Relaxed structures from a DFT study of Mo substituting for Si at the coincidence interface of tetragonal MoSi2(110) with two sheets of graphene

They can include metastable forms and reference structures, such as a clean host or a free molecule. Learned potentials proposed many of the starting structures, and made any amorphous part.

A periodic cell (Mo28Si53), relaxed in r2SCAN+rVV10:
81
Lattice="9.5909 0 0 0 9.5909 0 4.7955 4.7955 11.7096" pbc="T T T"
Mo 3.198 6.393 0
Si 7.923 1.667 1.231
Si 1.65 1.608 1.262
Si 4.798 1.597 1.288
Si 1.604 4.793 1.286
Si 4.792 4.799 1.285
Si 7.993 4.793 1.288
Si 7.984 7.942 1.263
Si 1.596 7.994 1.287
Si 4.797 7.986 1.286
Si 3.206 3.202 2.618
Si 6.375 3.216 2.621
Si 9.603 3.174 2.605
Si 3.195 6.395 2.616
Si 6.389 6.385 2.618
Si 9.602 6.398 2.606
Si 3.193 9.579 2.606
Si 6.416 9.578 2.605
Mo 9.466 9.72 2.6
Mo 4.804 1.601 3.904
Mo 1.603 4.785 3.908
Mo 4.791 4.8 3.908
Mo 7.989 4.786 3.904
Mo 1.601 7.99 3.905
Mo 4.805 7.987 3.908
Mo 7.992 7.972 3.918
Mo 1.62 11.19 3.919
Mo 7.955 1.635 3.954
Si 3.215 3.213 5.202
Si 6.361 3.229 5.214
Si 9.591 3.221 5.215
Si 3.202 6.389 5.192
Si 6.378 6.376 5.202
Si 9.594 6.379 5.199
Si 3.212 9.588 5.199
Si 6.37 9.59 5.215
Si 9.6 9.581 5.226
Si 4.789 4.802 6.531
Si 7.995 4.796 6.529
Si 11.19 4.796 6.527
Si 4.795 7.991 6.527
Si 7.987 7.987 6.531
Si 11.194 7.988 6.525
Si 4.794 11.187 6.529
Si 7.986 11.196 6.541
Si 11.195 11.194 6.531
Mo 6.392 3.199 7.811
Mo 6.395 6.394 7.808
Mo 9.594 6.395 7.808
Mo 12.785 6.397 7.806
Mo 6.393 9.587 7.813
Mo 9.59 9.591 7.8
Mo 12.786 9.588 7.808
Mo 9.594 12.789 7.813
Mo 12.788 12.786 7.808
Si 4.795 4.795 9.088
Si 7.994 4.795 9.094
Si 11.189 4.795 9.093
Si 4.795 7.992 9.093
Si 7.995 7.992 9.095
Si 11.187 7.995 9.092
Si 4.796 11.187 9.094
Si 7.991 11.19 9.097
Si 11.19 11.187 9.095
Si 6.399 6.396 10.412
Si 9.592 6.391 10.416
Si 12.786 6.395 10.403
Si 6.396 9.589 10.419
Si 9.584 9.597 10.414
Si 12.79 9.59 10.416
Si 6.399 12.782 10.42
Si 9.593 12.786 10.419
Si 12.785 12.782 10.412
Mo 8.014 4.793 11.702
Mo 11.181 4.792 11.701
Mo 14.384 4.798 11.708
Mo 4.798 8 11.701
Mo 7.997 7.993 11.708
Mo 11.182 8 11.705
Mo 4.798 11.168 11.702
Mo 11.189 11.184 11.708

A periodic cell (Mo28Si53, net moment 1.1 μB), relaxed in r2SCAN+rVV10:
81
Lattice="9.5909 0 0 0 9.5909 0 4.7955 4.7955 11.7096" pbc="T T T"
Mo 3.199 3.202 -0.001
Mo 6.389 3.202 -0.001
Mo 3.199 6.392 -0.001
Mo 6.389 6.392 -0.001
Si 1.636 1.639 1.265
Si 4.794 1.598 1.293
Si 7.951 1.64 1.266
Si 1.595 4.797 1.293
Si 4.794 4.797 1.286
Si 7.992 4.797 1.293
Si 1.636 7.955 1.265
Si 4.794 7.995 1.293
Si 7.951 7.955 1.265
Mo 9.589 9.592 2.546
Si 3.205 3.207 2.621
Si 6.383 3.207 2.621
Si 9.59 3.18 2.615
Si 3.205 6.386 2.621
Si 6.384 6.386 2.621
Si 9.59 6.412 2.615
Si 3.178 9.592 2.615
Si 6.411 9.592 2.615
Mo 1.613 1.616 3.926
Mo 4.794 1.605 3.909
Mo 7.975 1.616 3.926
Mo 1.603 4.796 3.909
Mo 4.794 4.797 3.91
Mo 7.985 4.796 3.909
Mo 1.613 7.978 3.926
Mo 4.794 7.988 3.909
Mo 7.975 7.977 3.926
Si 3.208 3.211 5.2
Si 6.38 3.211 5.2
Si 9.59 3.213 5.202
Si 3.208 6.382 5.2
Si 6.379 6.382 5.2
Si 9.589 6.381 5.202
Si 3.21 9.592 5.202
Si 6.378 9.592 5.202
Si 9.589 9.592 5.207
Si 4.794 4.797 6.529
Si 7.993 4.797 6.526
Si 11.186 4.797 6.526
Si 4.794 7.996 6.526
Si 7.987 7.99 6.531
Si 11.192 7.99 6.531
Si 4.794 11.189 6.526
Si 7.987 11.194 6.531
Si 11.192 11.194 6.531
Mo 6.393 3.198 7.809
Mo 12.785 3.197 7.809
Mo 6.393 6.396 7.809
Mo 9.589 6.397 7.811
Mo 12.785 6.396 7.809
Mo 6.393 9.592 7.811
Mo 9.589 9.592 7.799
Mo 12.785 9.592 7.811
Mo 9.589 12.789 7.811
Si 4.794 4.797 9.08
Si 7.991 4.797 9.093
Si 11.187 4.797 9.093
Si 4.793 7.994 9.093
Si 7.992 7.995 9.094
Si 11.186 7.995 9.094
Si 4.794 11.19 9.093
Si 7.992 11.19 9.094
Si 11.186 11.19 9.094
Si 6.397 6.4 10.412
Si 9.589 6.395 10.419
Si 12.782 6.4 10.412
Si 6.391 9.592 10.419
Si 9.589 9.592 10.414
Si 12.787 9.592 10.419
Si 6.397 12.784 10.412
Si 9.589 12.79 10.419
Si 12.781 12.784 10.412
Mo 4.794 4.797 11.697
Mo 8.005 4.797 11.703
Mo 11.174 4.797 11.703
Mo 4.794 8.008 11.703
Mo 4.794 11.177 11.703

A periodic cell (C52Mo25Si47), relaxed in r2SCAN+rVV10 with the first 38 atoms held:
124
Lattice="9.0194 0 0 4.4882 7.8234 0 0.1431 -0.2157 21.3268" pbc="T T T"
C 0.229 -0.022 15.705
C 7.858 0.377 15.692
C 2.656 0.578 15.69
C 1.267 0.98 15.689
C 5.082 1.182 15.696
C 3.694 1.58 15.695
C 7.508 1.781 15.691
C 6.119 2.185 15.692
C 9.935 2.381 15.688
C 8.547 2.784 15.687
C 3.344 2.985 15.715
C 10.973 3.387 15.701
C 5.771 3.59 15.687
C 4.384 3.991 15.701
C 8.198 4.189 15.678
C 6.811 4.592 15.677
C 10.623 4.79 15.678
C 9.237 5.19 15.684
C 4.03 5.392 15.701
C 11.661 5.792 15.689
C 6.461 5.994 15.694
C 5.07 6.396 15.718
C 8.884 6.595 15.711
C 7.495 6.999 15.694
C 11.312 7.197 15.695
C 9.923 7.601 15.713
Si 2.821 0.325 19.046
Si 11.767 5.507 19.044
Si 7.336 0.313 19.058
Si 5.017 1.593 19.059
Si 9.534 1.587 19.059
Mo 2.789 2.919 19.106
Mo 7.305 2.905 19.115
Si 5.071 4.234 19.056
Si 9.578 4.234 19.067
Si 7.263 5.503 19.064
Mo 5.035 6.819 19.105
Mo 9.533 6.828 19.109
Si 2.663 0.521 2.25
Si 7.17 0.52 2.248
Si 4.897 1.816 2.247
Si 9.407 1.815 2.245
Mo 2.646 3.123 2.239
Mo 7.156 3.123 2.241
Si 4.905 4.431 2.249
Si 9.413 4.43 2.25
Si 7.141 5.726 2.246
Si 11.651 5.727 2.245
Mo 4.891 7.035 2.239
Mo 9.399 7.036 2.239
Mo 3.784 1.167 4.511
Mo 8.288 1.164 4.503
Si 1.529 2.474 4.504
Si 6.037 2.474 4.513
Si 3.767 3.767 4.513
Si 8.269 3.766 4.535
Mo 6.021 5.078 4.504
Mo 10.534 5.077 4.498
Si 3.771 6.385 4.506
Si 8.283 6.385 4.507
Si 6.01 7.682 4.507
Si 10.518 7.683 4.514
Mo 2.643 3.12 6.748
Mo 4.891 7.032 6.74
Si 2.671 0.519 6.779
Si 7.179 0.54 6.802
Si 9.4 1.81 6.794
Mo 7.165 3.126 6.755
Si 4.923 4.423 6.803
Si 9.422 4.432 6.792
Si 7.13 5.715 6.799
Si 11.645 5.72 6.787
Mo 9.402 7.024 6.751
Si 4.914 1.818 6.869
Si 6.024 -0.069 8.979
Mo 3.778 1.142 8.977
Mo 8.293 1.165 8.986
Si 1.551 2.488 8.989
Si 3.819 3.702 8.981
Si 8.199 3.745 8.995
Mo 5.984 5.08 8.993
Mo 10.541 5.077 8.975
Si 8.299 6.38 8.988
Si 12.782 6.396 8.973
Si 5.999 7.669 8.98
Mo 6.097 2.502 10.118
C 5.037 1.473 12.14
C 7.473 2.07 12.12
C 7.124 3.483 12.143
C 5.731 3.887 12.122
C 9.211 0.268 12.205
C 3.994 0.46 12.184
C 2.613 0.872 12.209
C 6.431 1.064 12.162
C 8.874 1.668 12.17
C 2.265 2.28 12.221
C 9.899 2.673 12.207
C 4.684 2.882 12.167
C 3.295 3.285 12.217
C 9.543 4.08 12.184
C 8.166 4.488 12.193
C 2.954 4.682 12.193
C 10.583 5.085 12.167
C 5.375 5.302 12.158
C 3.991 5.692 12.207
C 7.809 5.885 12.209
C 6.418 6.292 12.194
C 10.232 6.491 12.199
C 8.84 6.891 12.218
C 12.655 7.088 12.213
C 11.268 7.482 12.21
C 6.066 7.692 12.223
Mo 3.921 0.956 21.318
Mo 8.432 0.952 21.319
Si 1.679 2.267 21.284
Si 6.189 2.266 21.286
Si 3.899 3.554 21.283
Si 8.409 3.552 21.287
Mo 6.166 4.865 21.321
Mo 10.676 4.866 21.318
Si 3.923 6.178 21.282
Si 8.432 6.18 21.286
Si 6.144 7.464 21.282
Si 10.652 7.464 21.284

A periodic cell (C52Mo25Si47), relaxed in r2SCAN+rVV10 with the first 38 atoms held:
124
Lattice="9.0194 0 0 4.4882 7.8234 0 0.1431 -0.2157 21.3268" pbc="T T T"
C 0.229 -0.022 15.705
C 7.858 0.377 15.692
C 2.656 0.578 15.69
C 1.267 0.98 15.689
C 5.082 1.182 15.696
C 3.694 1.58 15.695
C 7.508 1.781 15.691
C 6.119 2.185 15.692
C 9.935 2.381 15.688
C 8.547 2.784 15.687
C 3.344 2.985 15.715
C 10.973 3.387 15.701
C 5.771 3.59 15.687
C 4.384 3.991 15.701
C 8.198 4.189 15.678
C 6.811 4.592 15.677
C 10.623 4.79 15.678
C 9.237 5.19 15.684
C 4.03 5.392 15.701
C 11.661 5.792 15.689
C 6.461 5.994 15.694
C 5.07 6.396 15.718
C 8.884 6.595 15.711
C 7.495 6.999 15.694
C 11.312 7.197 15.695
C 9.923 7.601 15.713
Si 2.821 0.325 19.046
Si 11.767 5.507 19.044
Si 7.336 0.313 19.058
Si 5.017 1.593 19.059
Si 9.534 1.587 19.059
Mo 2.789 2.919 19.106
Mo 7.305 2.905 19.115
Si 5.071 4.234 19.056
Si 9.578 4.234 19.067
Si 7.263 5.503 19.064
Mo 5.035 6.819 19.105
Mo 9.533 6.828 19.109
Si 2.666 0.52 2.245
Si 7.178 0.519 2.245
Si 4.903 1.816 2.247
Si 9.416 1.816 2.249
Mo 2.652 3.123 2.241
Mo 7.163 3.124 2.239
Si 4.91 4.431 2.247
Si 9.422 4.431 2.245
Si 11.659 5.726 2.247
Mo 4.898 7.034 2.239
Mo 9.406 7.035 2.238
Si 7.145 5.725 2.25
Mo 3.791 1.163 4.503
Mo 8.297 1.165 4.498
Si 1.543 2.475 4.535
Si 6.045 2.474 4.513
Si 3.775 3.768 4.512
Si 8.284 3.767 4.503
Mo 6.028 5.073 4.511
Mo 10.543 5.077 4.502
Si 3.782 6.382 4.514
Si 8.29 6.383 4.507
Si 6.017 7.68 4.505
Si 10.529 7.68 4.505
Mo 7.174 3.117 6.746
Mo 9.413 7.028 6.739
Si 2.685 0.522 6.797
Si 7.191 0.517 6.785
Si 4.893 1.814 6.8
Si 9.413 1.806 6.791
Mo 2.651 3.112 6.754
Si 9.435 4.428 6.794
Si 7.145 5.718 6.778
Si 11.656 5.698 6.801
Mo 4.902 7.036 6.75
Si 4.903 4.42 6.868
Mo 3.837 1.153 8.989
Mo 8.299 1.156 8.974
Si 1.62 2.491 8.994
Si 6.004 2.53 8.975
Si 8.269 3.745 8.989
Mo 6.04 5.09 8.977
Mo 10.547 5.069 8.986
Si 3.795 6.301 8.981
Si 8.309 6.387 8.979
Si 6.009 7.675 8.986
Si 10.546 7.661 8.97
Mo 3.735 3.722 10.113
C 4.139 2.306 12.115
C 2.745 2.71 12.143
C 11.416 4.123 12.123
C 4.833 4.72 12.133
C 3.452 -0.099 12.188
C 2.061 0.308 12.204
C 5.88 0.502 12.2
C 4.495 0.892 12.152
C 8.307 1.108 12.163
C 6.917 1.51 12.186
C 1.704 1.705 12.193
C 9.347 2.113 12.184
C 6.574 2.909 12.21
C 5.187 3.311 12.161
C 8.991 3.52 12.207
C 7.605 3.914 12.217
C 10.014 4.525 12.171
C 3.439 5.129 12.158
C 7.258 5.321 12.203
C 5.877 5.733 12.175
C 9.678 5.925 12.2
C 8.292 6.324 12.218
C 12.11 6.535 12.205
C 10.723 6.928 12.208
C 5.519 7.126 12.212
C 13.146 7.525 12.195
Mo 3.924 0.956 21.318
Mo 8.436 0.952 21.319
Si 1.683 2.267 21.284
Si 6.192 2.265 21.285
Si 3.903 3.554 21.284
Si 8.412 3.552 21.287
Mo 6.169 4.865 21.32
Mo 10.68 4.866 21.319
Si 3.926 6.178 21.282
Si 8.434 6.179 21.285
Si 6.147 7.464 21.282
Si 10.655 7.464 21.284

A periodic cell (C52Mo25Si47), relaxed in r2SCAN+rVV10 with the first 38 atoms held:
124
Lattice="9.0194 0 0 4.4882 7.8234 0 0.1431 -0.2157 21.3268" pbc="T T T"
C 0.229 -0.022 15.705
C 7.858 0.377 15.692
C 2.656 0.578 15.69
C 1.267 0.98 15.689
C 5.082 1.182 15.696
C 3.694 1.58 15.695
C 7.508 1.781 15.691
C 6.119 2.185 15.692
C 9.935 2.381 15.688
C 8.547 2.784 15.687
C 3.344 2.985 15.715
C 10.973 3.387 15.701
C 5.771 3.59 15.687
C 4.384 3.991 15.701
C 8.198 4.189 15.678
C 6.811 4.592 15.677
C 10.623 4.79 15.678
C 9.237 5.19 15.684
C 4.03 5.392 15.701
C 11.661 5.792 15.689
C 6.461 5.994 15.694
C 5.07 6.396 15.718
C 8.884 6.595 15.711
C 7.495 6.999 15.694
C 11.312 7.197 15.695
C 9.923 7.601 15.713
Si 2.821 0.325 19.046
Si 11.767 5.507 19.044
Si 7.336 0.313 19.058
Si 5.017 1.593 19.059
Si 9.534 1.587 19.059
Mo 2.789 2.919 19.106
Mo 7.305 2.905 19.115
Si 5.071 4.234 19.056
Si 9.578 4.234 19.067
Si 7.263 5.503 19.064
Mo 5.035 6.819 19.105
Mo 9.533 6.828 19.109
Si 2.652 0.528 2.247
Si 7.165 0.528 2.249
Si 4.889 1.824 2.244
Si 9.4 1.823 2.247
Mo 2.638 3.131 2.241
Mo 7.148 3.129 2.239
Si 4.895 4.438 2.249
Si 9.407 4.439 2.248
Si 7.133 5.734 2.246
Si 11.644 5.734 2.245
Mo 4.882 7.042 2.239
Mo 9.392 7.043 2.238
Mo 3.767 1.176 4.502
Mo 8.283 1.179 4.51
Si 1.516 2.485 4.512
Si 6.027 2.485 4.503
Si 3.748 3.777 4.535
Si 8.266 3.778 4.513
Mo 6.013 5.088 4.498
Mo 10.52 5.09 4.503
Si 3.763 6.396 4.505
Si 8.27 6.397 4.506
Si 5.997 7.695 4.513
Si 10.509 7.694 4.506
Mo 7.137 3.135 6.746
Mo 9.386 7.048 6.739
Si 7.166 0.535 6.778
Si 2.654 0.555 6.801
Si 4.875 1.825 6.794
Mo 2.64 3.141 6.754
Si 4.897 4.447 6.791
Si 9.418 4.438 6.8
Si 7.12 5.735 6.785
Si 11.626 5.731 6.796
Mo 4.878 7.04 6.75
Si 9.408 1.833 6.867
Si 1.497 -0.049 8.981
Mo 3.764 1.183 8.986
Mo 8.271 1.162 8.976
Si 6.042 2.507 8.99
Si 8.306 3.723 8.975
Si 3.672 3.761 8.994
Mo 6.012 5.096 8.974
Mo 10.474 5.099 8.989
Si 8.253 6.415 8.97
Si 12.79 6.4 8.986
Si 10.49 7.689 8.979
Mo 10.576 2.532 10.112
C 9.476 1.538 12.132
C 2.894 2.134 12.124
C 2.545 3.548 12.143
C 10.171 3.951 12.114
C 6.018 -0.066 12.218
C 4.631 0.332 12.201
C 8.433 0.525 12.174
C 7.052 0.937 12.203
C 1.851 1.129 12.158
C 4.295 1.733 12.172
C 6.705 2.344 12.217
C 5.319 2.737 12.208
C 9.123 2.947 12.16
C 7.736 3.349 12.21
C 4.963 4.145 12.184
C 3.587 4.553 12.194
C 7.393 4.747 12.185
C 6.003 5.15 12.162
C 9.815 5.366 12.152
C 8.43 5.756 12.199
C 12.249 5.95 12.204
C 10.858 6.356 12.188
C 5.652 6.556 12.195
C 4.26 6.955 12.211
C 8.075 7.153 12.208
C 6.688 7.546 12.205
Mo 3.916 0.96 21.318
Mo 8.429 0.956 21.319
Si 1.675 2.271 21.285
Si 6.185 2.269 21.285
Si 3.895 3.557 21.283
Si 8.405 3.556 21.287
Mo 6.162 4.869 21.32
Mo 10.672 4.87 21.319
Si 3.919 6.182 21.282
Si 8.428 6.184 21.285
Si 6.139 7.468 21.282
Si 10.649 7.468 21.284

A periodic cell (C52Mo25Si47), relaxed in r2SCAN+rVV10 with the first 38 atoms held:
124
Lattice="9.0194 0 0 4.4882 7.8234 0 0.1431 -0.2157 21.3268" pbc="T T T"
C 0.229 -0.022 15.705
C 7.858 0.377 15.692
C 2.656 0.578 15.69
C 1.267 0.98 15.689
C 5.082 1.182 15.696
C 3.694 1.58 15.695
C 7.508 1.781 15.691
C 6.119 2.185 15.692
C 9.935 2.381 15.688
C 8.547 2.784 15.687
C 3.344 2.985 15.715
C 10.973 3.387 15.701
C 5.771 3.59 15.687
C 4.384 3.991 15.701
C 8.198 4.189 15.678
C 6.811 4.592 15.677
C 10.623 4.79 15.678
C 9.237 5.19 15.684
C 4.03 5.392 15.701
C 11.661 5.792 15.689
C 6.461 5.994 15.694
C 5.07 6.396 15.718
C 8.884 6.595 15.711
C 7.495 6.999 15.694
C 11.312 7.197 15.695
C 9.923 7.601 15.713
Si 2.821 0.325 19.046
Si 11.767 5.507 19.044
Si 7.336 0.313 19.058
Si 5.017 1.593 19.059
Si 9.534 1.587 19.059
Mo 2.789 2.919 19.106
Mo 7.305 2.905 19.115
Si 5.071 4.234 19.056
Si 9.578 4.234 19.067
Si 7.263 5.503 19.064
Mo 5.035 6.819 19.105
Mo 9.533 6.828 19.109
Si 2.659 0.527 2.245
Si 7.168 0.527 2.245
Si 4.897 1.824 2.249
Si 9.405 1.822 2.248
Mo 2.644 3.132 2.239
Mo 7.154 3.13 2.241
Si 4.903 4.438 2.245
Si 9.412 4.438 2.247
Si 7.14 5.733 2.248
Si 11.647 5.733 2.25
Mo 4.888 7.041 2.239
Mo 9.398 7.042 2.238
Mo 3.775 1.176 4.497
Mo 8.287 1.175 4.503
Si 1.522 2.486 4.513
Si 6.04 2.486 4.535
Si 3.761 3.778 4.504
Si 8.272 3.779 4.513
Mo 6.02 5.088 4.502
Mo 10.525 5.085 4.51
Si 3.768 6.394 4.506
Si 8.279 6.393 4.514
Si 6.007 7.691 4.506
Si 10.514 7.691 4.506
Mo 2.647 3.132 6.747
Mo 4.887 7.043 6.739
Si 2.664 0.532 6.786
Si 7.179 0.537 6.798
Si 4.887 1.82 6.791
Si 9.386 1.829 6.802
Mo 7.144 3.126 6.754
Si 4.909 4.442 6.793
Si 7.129 5.712 6.801
Si 11.638 5.733 6.779
Mo 9.395 7.051 6.75
Si 9.395 4.434 6.868
Mo 3.768 1.175 8.974
Mo 8.325 1.172 8.992
Si 6.111 2.507 8.995
Si 10.49 2.551 8.979
Si 3.739 3.764 8.988
Mo 6.016 5.087 8.986
Mo 10.53 5.11 8.976
Si 8.284 6.321 8.978
Si 12.799 6.405 8.979
Si 6.015 7.679 8.972
Si 10.498 7.696 8.987
Mo 8.214 3.752 10.116
C 8.59 2.368 12.119
C 7.197 2.772 12.142
C 6.848 4.185 12.119
C 9.284 4.782 12.137
C 7.903 -0.037 12.191
C 6.512 0.37 12.207
C 1.311 0.563 12.204
C 8.946 0.953 12.155
C 3.738 1.17 12.165
C 2.348 1.573 12.191
C 6.155 1.767 12.193
C 4.779 2.175 12.184
C 2.006 2.97 12.214
C 9.637 3.373 12.164
C 4.422 3.582 12.206
C 3.036 3.976 12.219
C 5.447 4.587 12.168
C 7.89 5.191 12.16
C 11.708 5.383 12.206
C 10.327 5.795 12.181
C 5.11 5.987 12.204
C 12.743 6.386 12.221
C 7.541 6.596 12.208
C 6.154 6.99 12.212
C 9.97 7.188 12.216
C 8.578 7.587 12.196
Mo 3.919 0.96 21.317
Mo 8.431 0.955 21.319
Si 1.678 2.271 21.283
Si 6.188 2.269 21.285
Si 3.898 3.557 21.284
Si 8.408 3.555 21.288
Mo 6.165 4.869 21.32
Mo 10.675 4.87 21.319
Si 3.921 6.181 21.281
Si 8.43 6.184 21.285
Si 6.142 7.467 21.282
Si 10.651 7.468 21.284

A periodic cell (C52Mo24Si48), relaxed in r2SCAN+rVV10 with the first 38 atoms held:
124
Lattice="9.0194 0 0 4.4882 7.8234 0 0.1431 -0.2157 21.3268" pbc="T T T"
C 0.229 -0.022 15.705
C 7.858 0.377 15.692
C 2.656 0.578 15.69
C 1.267 0.98 15.689
C 5.082 1.182 15.696
C 3.694 1.58 15.695
C 7.508 1.781 15.691
C 6.119 2.185 15.692
C 9.935 2.381 15.688
C 8.547 2.784 15.687
C 3.344 2.985 15.715
C 10.973 3.387 15.701
C 5.771 3.59 15.687
C 4.384 3.991 15.701
C 8.198 4.189 15.678
C 6.811 4.592 15.677
C 10.623 4.79 15.678
C 9.237 5.19 15.684
C 4.03 5.392 15.701
C 11.661 5.792 15.689
C 6.461 5.994 15.694
C 5.07 6.396 15.718
C 8.884 6.595 15.711
C 7.495 6.999 15.694
C 11.312 7.197 15.695
C 9.923 7.601 15.713
Si 2.821 0.325 19.046
Si 11.767 5.507 19.044
Si 7.336 0.313 19.058
Si 5.017 1.593 19.059
Si 9.534 1.587 19.059
Mo 2.789 2.919 19.106
Mo 7.305 2.905 19.115
Si 5.071 4.234 19.056
Si 9.578 4.234 19.067
Si 7.263 5.503 19.064
Mo 5.035 6.819 19.105
Mo 9.533 6.828 19.109
Si 2.66 0.524 2.231
Si 7.17 0.524 2.231
Si 4.897 1.82 2.231
Si 9.407 1.82 2.231
Mo 2.646 3.128 2.229
Mo 7.156 3.127 2.23
Si 4.904 4.436 2.231
Si 9.414 4.436 2.231
Si 7.141 5.731 2.231
Si 11.652 5.732 2.23
Mo 4.89 7.039 2.23
Mo 9.399 7.04 2.229
Mo 3.779 1.172 4.488
Mo 8.289 1.172 4.489
Si 1.528 2.48 4.487
Si 6.037 2.479 4.489
Si 3.765 3.776 4.488
Si 8.274 3.776 4.488
Mo 6.023 5.083 4.489
Mo 10.533 5.084 4.488
Si 3.772 6.391 4.488
Si 8.281 6.392 4.488
Si 6.009 7.687 4.488
Si 10.518 7.688 4.488
Mo 2.646 3.128 6.729
Mo 7.155 3.128 6.731
Mo 4.892 7.038 6.732
Mo 9.399 7.042 6.73
Si 2.668 0.529 6.772
Si 7.18 0.53 6.77
Si 4.889 1.815 6.772
Si 9.4 1.814 6.768
Si 4.913 4.44 6.77
Si 9.422 4.441 6.767
Si 7.133 5.726 6.77
Si 11.643 5.728 6.768
Mo 3.777 1.175 8.939
Mo 8.297 1.169 8.935
Mo 6.022 5.076 8.938
Mo 10.528 5.091 8.928
Si 1.548 2.492 8.983
Si 6.063 2.488 9.002
Si 3.742 3.761 8.989
Si 8.254 3.764 8.982
Si 3.793 6.402 8.988
Si 8.297 6.407 8.987
Si 5.991 7.671 9.001
Si 10.498 7.683 8.987
C 7.86 0.436 12.349
C 8.898 1.442 12.347
C 3.694 1.641 12.347
C 5.419 5.051 12.347
C 4.046 0.236 12.357
C 6.471 0.839 12.367
C 1.268 1.038 12.367
C 2.303 2.042 12.367
C 6.122 2.244 12.372
C 4.733 2.644 12.361
C 8.546 2.847 12.373
C 7.159 3.246 12.378
C 10.972 3.445 12.382
C 9.585 3.848 12.38
C 4.38 4.046 12.362
C 2.992 4.446 12.374
C 6.81 4.65 12.356
C 9.236 5.253 12.374
C 7.847 5.656 12.369
C 11.664 5.852 12.371
C 10.275 6.255 12.372
C 5.069 6.456 12.368
C 12.701 6.854 12.366
C 7.496 7.057 12.371
C 6.107 7.459 12.371
C 9.925 7.66 12.372
Mo 3.92 0.958 21.313
Mo 8.432 0.954 21.314
Si 1.679 2.27 21.275
Si 6.189 2.268 21.277
Si 3.899 3.556 21.275
Si 8.409 3.554 21.279
Mo 6.166 4.867 21.316
Mo 10.676 4.868 21.314
Si 3.923 6.18 21.273
Si 8.431 6.182 21.277
Si 6.143 7.466 21.273
Si 10.652 7.466 21.275

A periodic cell (C52Mo25Si47), relaxed in r2SCAN+rVV10 with the first 38 atoms held:
124
Lattice="9.0194 0 0 4.4882 7.8234 0 0.1431 -0.2157 21.3268" pbc="T T T"
C 0.229 -0.022 15.705
C 7.858 0.377 15.692
C 2.656 0.578 15.69
C 1.267 0.98 15.689
C 5.082 1.182 15.696
C 3.694 1.58 15.695
C 7.508 1.781 15.691
C 6.119 2.185 15.692
C 9.935 2.381 15.688
C 8.547 2.784 15.687
C 3.344 2.985 15.715
C 10.973 3.387 15.701
C 5.771 3.59 15.687
C 4.384 3.991 15.701
C 8.198 4.189 15.678
C 6.811 4.592 15.677
C 10.623 4.79 15.678
C 9.237 5.19 15.684
C 4.03 5.392 15.701
C 11.661 5.792 15.689
C 6.461 5.994 15.694
C 5.07 6.396 15.718
C 8.884 6.595 15.711
C 7.495 6.999 15.694
C 11.312 7.197 15.695
C 9.923 7.601 15.713
Si 2.821 0.325 19.046
Si 11.767 5.507 19.044
Si 7.336 0.313 19.058
Si 5.017 1.593 19.059
Si 9.534 1.587 19.059
Mo 2.789 2.919 19.106
Mo 7.305 2.905 19.115
Si 5.071 4.234 19.056
Si 9.578 4.234 19.067
Si 7.263 5.503 19.064
Mo 5.035 6.819 19.105
Mo 9.533 6.828 19.109
Si 2.658 0.53 2.243
Si 7.17 0.529 2.241
Si 4.893 1.825 2.246
Si 9.407 1.825 2.244
Mo 2.646 3.134 2.236
Mo 7.155 3.133 2.236
Si 4.903 4.442 2.242
Si 9.414 4.442 2.242
Si 7.14 5.738 2.245
Si 11.653 5.739 2.246
Mo 4.889 7.045 2.238
Mo 9.399 7.047 2.235
Mo 3.772 1.178 4.506
Mo 8.288 1.182 4.498
Si 1.527 2.486 4.508
Si 6.035 2.487 4.501
Si 3.761 3.785 4.5
Si 8.274 3.784 4.5
Mo 6.024 5.092 4.5
Mo 10.53 5.093 4.493
Si 3.776 6.404 4.529
Si 8.277 6.403 4.508
Si 6.008 7.696 4.507
Si 10.516 7.695 4.498
Mo 2.643 3.147 6.744
Mo 7.154 3.138 6.733
Mo 9.402 7.05 6.741
Si 7.175 0.537 6.786
Si 4.885 1.828 6.77
Si 9.396 1.807 6.793
Si 4.915 4.455 6.791
Si 9.419 4.451 6.78
Si 7.122 5.747 6.794
Si 11.642 5.739 6.785
Mo 4.881 7.045 6.751
Si 2.642 0.529 6.863
Mo 3.778 1.208 8.968
Mo 8.279 1.184 8.978
Si 1.53 2.421 8.965
Si 6.044 2.502 8.968
Si 3.746 3.792 8.978
Si 8.281 3.775 8.964
Mo 6.062 5.089 8.986
Mo 10.523 5.095 8.97
Si 3.844 6.424 8.984
Si 8.226 6.469 8.968
Si 10.492 7.684 8.979
Mo 5.949 7.678 10.091
C 9.104 0.299 12.08
C 7.702 0.702 12.121
C 2.52 0.895 12.1
C 1.127 1.306 12.123
C 3.564 1.909 12.137
C 5.627 3.9 12.143
C 6.671 4.89 12.108
C 10.482 5.107 12.115
C 9.092 5.51 12.146
C 11.523 6.113 12.138
C 6.314 6.305 12.083
C 4.921 6.71 12.107
C 7.362 7.31 12.13
C 5.292 0.089 12.176
C 4.945 1.497 12.161
C 7.365 2.102 12.155
C 5.979 2.5 12.173
C 9.797 2.71 12.166
C 8.41 3.105 12.166
C 3.206 3.302 12.172
C 10.833 3.701 12.15
C 4.236 4.307 12.163
C 8.055 4.5 12.159
C 3.879 5.704 12.152
C 8.75 6.907 12.175
C 11.166 7.52 12.161
Mo 3.919 0.961 21.316
Mo 8.432 0.957 21.318
Si 1.679 2.273 21.282
Si 6.188 2.271 21.283
Si 3.899 3.559 21.282
Si 8.409 3.557 21.285
Mo 6.165 4.87 21.319
Mo 10.676 4.871 21.317
Si 3.922 6.183 21.28
Si 8.431 6.185 21.284
Si 6.143 7.469 21.281
Si 10.651 7.469 21.282
